Relaxed structures from a DFT study of Zr(NEtMe)4 adsorbed on 4H-SiC(0001), with one OH on each top Si atom

They can include metastable forms and reference structures, such as a clean host or a free molecule. Learned potentials proposed many of the starting structures, and made any amorphous part.

A slab (C100H76N4O22Si88Zr), relaxed in r2SCAN+rVV10 with the first 66 atoms held:
291
Lattice="14.0911 0 0 -4.026 12.7843 0 0 0 35" pbc="T T F"
H 0 0 5
H 3.02 0.581 5
H 6.039 1.162 5
H 9.059 1.743 5
H 12.078 2.324 5
H 1.007 2.905 5
H 4.026 3.486 5
H 7.046 4.067 5
H 10.065 4.649 5
H -1.006 5.23 5
H 2.013 5.811 5
H 5.033 6.392 5
H 8.052 6.973 5
H 11.072 7.554 5
H 0 8.135 5
H 3.02 8.716 5
H 6.039 9.297 5
H 9.059 9.879 5
H -2.013 10.46 5
H 1.007 11.041 5
H 4.026 11.622 5
H 7.046 12.203 5
C 0 0 6.098
C 3.019 0.581 6.098
C 6.039 1.162 6.098
C 9.059 1.743 6.098
C 12.078 2.324 6.098
C 1.006 2.906 6.098
C 4.026 3.487 6.098
C 7.045 4.068 6.098
C 10.065 4.649 6.098
C -1.006 5.23 6.098
C 2.013 5.811 6.098
C 5.032 6.392 6.098
C 8.052 6.973 6.098
C 11.072 7.554 6.098
C 0 8.136 6.098
C 3.019 8.717 6.098
C 6.039 9.298 6.098
C 9.059 9.879 6.098
C -2.013 10.46 6.098
C 1.006 11.041 6.098
C 4.026 11.622 6.098
C 7.045 12.203 6.098
Si 9.394 0 6.729
Si 12.414 0.581 6.729
Si 1.342 1.162 6.729
Si 4.362 1.743 6.729
Si 7.381 2.324 6.729
Si 10.4 2.906 6.729
Si -0.671 3.487 6.729
Si 2.349 4.068 6.729
Si 5.368 4.649 6.729
Si 8.387 5.23 6.729
Si 11.407 5.811 6.729
Si 0.336 6.392 6.729
Si 3.355 6.973 6.729
Si 6.375 7.554 6.729
Si 9.394 8.136 6.729
Si -1.677 8.717 6.729
Si 1.342 9.298 6.729
Si 4.362 9.879 6.729
Si 7.381 10.46 6.729
Si 10.4 11.041 6.729
Si -0.671 11.622 6.729
Si 2.349 12.203 6.729
C 9.395 -0.001 8.617
C 12.414 0.581 8.616
C 1.343 1.161 8.617
C 4.361 1.744 8.616
C 7.382 2.324 8.617
C 10.4 2.906 8.616
C -0.67 3.486 8.616
C 2.348 4.068 8.616
C 5.369 4.649 8.617
C 8.387 5.231 8.616
C 11.408 5.81 8.617
C 0.335 6.393 8.617
C 3.356 6.973 8.617
C 6.374 7.555 8.617
C 9.395 8.134 8.617
C -1.678 8.717 8.617
C 1.343 9.297 8.617
C 4.361 9.879 8.617
C 7.382 10.459 8.617
C 10.4 11.041 8.617
C -0.67 11.621 8.617
C 2.348 12.203 8.617
Si -0.001 0 9.245
Si 3.021 0.579 9.245
Si 6.038 1.163 9.245
Si 9.059 1.742 9.244
Si 12.077 2.325 9.244
Si 1.007 2.904 9.244
Si 4.025 3.487 9.245
Si 7.046 4.067 9.245
Si 10.064 4.65 9.245
Si -1.006 5.228 9.245
Si 2.012 5.812 9.245
Si 5.033 6.392 9.247
Si 8.051 6.974 9.245
Si 11.072 7.553 9.245
Si -0.001 8.136 9.246
Si 3.021 8.716 9.247
Si 6.038 9.297 9.246
Si 9.059 9.877 9.245
Si -2.013 10.46 9.247
Si 1.008 11.039 9.248
Si 4.025 11.622 9.246
Si 7.047 12.202 9.245
C -0.001 0.002 11.129
C 3.023 0.576 11.128
C 6.037 1.165 11.127
C 9.062 1.74 11.127
C 12.076 2.326 11.126
C 1.01 2.901 11.127
C 4.024 3.489 11.127
C 7.048 4.064 11.129
C 10.063 4.652 11.128
C -1.003 5.225 11.127
C 2.01 5.813 11.127
C 5.036 6.391 11.131
C 8.05 6.975 11.128
C 11.074 7.55 11.128
C -0.002 8.137 11.13
C 3.023 8.713 11.131
C 6.036 9.299 11.13
C 9.062 9.874 11.128
C -2.014 10.462 11.131
C 1.011 11.036 11.133
C 4.024 11.624 11.13
C 7.05 12.199 11.127
Si 7.713 0.586 11.761
Si 10.741 1.156 11.761
Si -0.339 1.746 11.762
Si 2.688 2.318 11.761
Si 5.7 2.909 11.763
Si 8.727 3.482 11.763
Si 11.738 4.071 11.761
Si 0.675 4.642 11.762
Si 3.687 5.234 11.761
Si 6.714 5.806 11.765
Si 9.726 6.396 11.764
Si -1.339 6.967 11.762
Si 1.675 7.557 11.765
Si 4.699 8.132 11.771
Si 7.714 8.719 11.763
Si 10.741 9.292 11.764
Si -0.338 9.881 11.768
Si 2.689 10.453 11.771
Si 5.702 11.044 11.762
Si 8.728 11.616 11.763
Si -2.351 12.206 11.765
Si 0.676 12.779 11.764
C 3.676 5.238 13.65
C 5.694 11.049 13.649
C 7.703 0.591 13.651
C 10.743 1.145 13.653
C -0.35 1.749 13.652
C 2.692 2.308 13.651
C 5.69 2.913 13.655
C 8.729 3.471 13.654
C 11.727 4.073 13.652
C 0.677 4.629 13.653
C 6.715 5.795 13.657
C 9.715 6.399 13.658
C -1.337 6.954 13.652
C 1.666 7.56 13.653
C 4.7 8.123 13.668
C 7.704 8.723 13.652
C 10.744 9.28 13.655
C -0.347 9.883 13.663
C 2.693 10.443 13.668
C 8.731 11.604 13.655
C -2.361 12.209 13.659
C 0.678 12.768 13.655
Si 14.071 0.004 14.264
Si 3.025 0.56 14.264
Si 6.019 1.168 14.262
Si 9.063 1.721 14.26
Si 12.057 2.329 14.261
Si 1.011 2.88 14.26
Si 4.005 3.495 14.258
Si 7.049 4.045 14.264
Si 10.044 4.654 14.263
Si -1.004 5.204 14.259
Si 1.992 5.814 14.26
Si 5.033 6.371 14.264
Si 8.03 6.98 14.267
Si 11.075 7.531 14.264
Si -0.019 8.133 14.263
Si 3.02 8.693 14.288
Si 6.022 9.305 14.268
Si 9.063 9.854 14.264
Si -2.033 10.463 14.269
Si 1.01 11.021 14.271
Si 4.013 11.631 14.255
Si 7.051 12.18 14.262
O 13.941 -0.001 15.914
O 3.001 0.45 15.915
O 5.893 1.161 15.913
O 9.038 1.597 15.911
O 11.931 2.321 15.911
O 0.989 2.745 15.91
O 3.878 3.493 15.906
O 7.029 3.921 15.914
O 9.918 4.643 15.913
O -1.039 5.066 15.907
O 1.879 5.801 15.91
O 4.994 6.243 15.911
O 7.903 6.973 15.917
O 11.055 7.412 15.915
O -0.163 8.072 15.908
O 2.889 8.537 15.925
O 5.928 9.304 15.911
O 9.037 9.732 15.914
O -2.17 10.445 15.917
O 0.968 10.922 15.92
O 3.917 11.646 15.903
O 7.027 12.063 15.912
H 3.855 0.679 16.315
H 0.21 0.804 16.318
H 9.886 1.839 16.317
H 6.257 1.964 16.319
H 1.854 2.929 16.308
H 12.29 3.126 16.317
H 7.879 4.16 16.317
H 4.154 4.333 16.309
H -0.208 5.337 16.327
H 10.285 5.442 16.323
H 5.841 6.471 16.324
H 2.207 6.627 16.303
H -2.19 7.673 16.312
H 8.253 7.783 16.321
H 9.886 9.971 16.319
H 6.294 10.108 16.311
H -1.782 11.225 16.341
H 1.792 11.206 16.343
H 7.875 12.307 16.316
H 4.292 12.454 16.29
H 0.335 8.748 16.387
H 3.575 8.852 16.541
H 3.165 11.083 17.969
H 2.221 3.945 18.086
H 5.3 4.337 18.139
H -0.508 6.599 18.118
H 6.159 8.109 18.205
H 0.888 5.556 18.338
H 5.397 10.483 18.312
H -0.285 9.7 18.368
H 1.846 9.997 18.43
H 3.539 2.9 18.618
H 5.983 5.902 18.561
H -1.495 8.468 18.726
C 2.832 10.362 18.724
C 0.258 6.293 18.84
N 3.774 9.26 18.835
C 5.335 5.104 18.922
C 2.704 3.512 18.963
C 5.113 9.764 19.096
C 6.133 8.643 19.158
C -0.766 9.143 19.175
N 4.032 5.623 19.271
N 1.056 7.411 19.299
H 7.134 9.031 19.355
H 1.991 2.857 19.469
Zr 3.11 7.429 19.611
H -0.259 5.786 19.673
H 2.723 10.923 19.668
H 5.823 4.647 19.798
H -1.317 9.856 19.793
C 3.177 4.621 19.896
H 5.9 7.937 19.965
C 0.256 8.389 20.024
H 5.13 10.331 20.044
H 2.286 5.127 20.314
H 0.929 9.121 20.489
H 3.689 4.173 20.765
H -0.271 7.894 20.858
H 2.906 9.742 21.512
N 3.442 7.713 21.631
H 4.402 5.907 22
C 3.152 8.985 22.262
C 3.959 6.731 22.567
H 4.024 9.359 22.82
H 2.099 5.699 22.969
H 2.309 8.94 22.965
H 4.78 7.178 23.152
C 2.913 6.169 23.527
H 3.356 5.421 24.188
H 2.482 6.952 24.154

The free adsorbate (C12H32N4Zr), relaxed in r2SCAN+rVV10:
49
C12H32N4Zr
Zr 0.137 0.03 -0.032
C -0.85 2.768 -2.071
C -2.025 2.016 -1.479
N -1.627 0.861 -0.704
C -2.787 0.126 -0.23
H -0.177 3.126 -1.29
H -0.272 2.122 -2.736
H -1.198 3.624 -2.652
H -2.697 1.694 -2.292
H -2.625 2.7 -0.854
H -2.486 -0.739 0.374
H -3.437 0.75 0.402
H -3.399 -0.255 -1.061
C -0.611 -2.891 2.609
C 0.386 -1.735 2.55
N -0.142 -0.529 1.936
C -1.035 0.209 2.805
H -0.917 -3.168 1.598
H -1.504 -2.622 3.175
H -0.165 -3.766 3.086
H 0.745 -1.506 3.566
H 1.265 -2.064 1.985
H -1.904 -0.382 3.129
H -1.424 1.093 2.291
H -0.52 0.559 3.713
C -1.334 -2.2 -2.428
C 0.117 -2.514 -2.122
N 0.665 -1.662 -1.091
C 2.026 -2.039 -0.755
H -1.455 -1.156 -2.725
H -1.96 -2.372 -1.549
H -1.703 -2.836 -3.234
H 0.204 -3.569 -1.814
H 0.718 -2.424 -3.043
H 2.459 -1.347 -0.02
H 2.688 -2.018 -1.634
H 2.08 -3.049 -0.322
C 1.462 2.554 1.928
C 2.226 2.419 0.625
N 1.67 1.406 -0.246
C 2.379 1.364 -1.511
H 1.894 3.34 2.549
H 1.481 1.618 2.489
H 0.417 2.813 1.739
H 3.286 2.201 0.838
H 2.225 3.391 0.1
H 3.449 1.141 -1.376
H 2.31 2.323 -2.047
H 1.964 0.592 -2.168
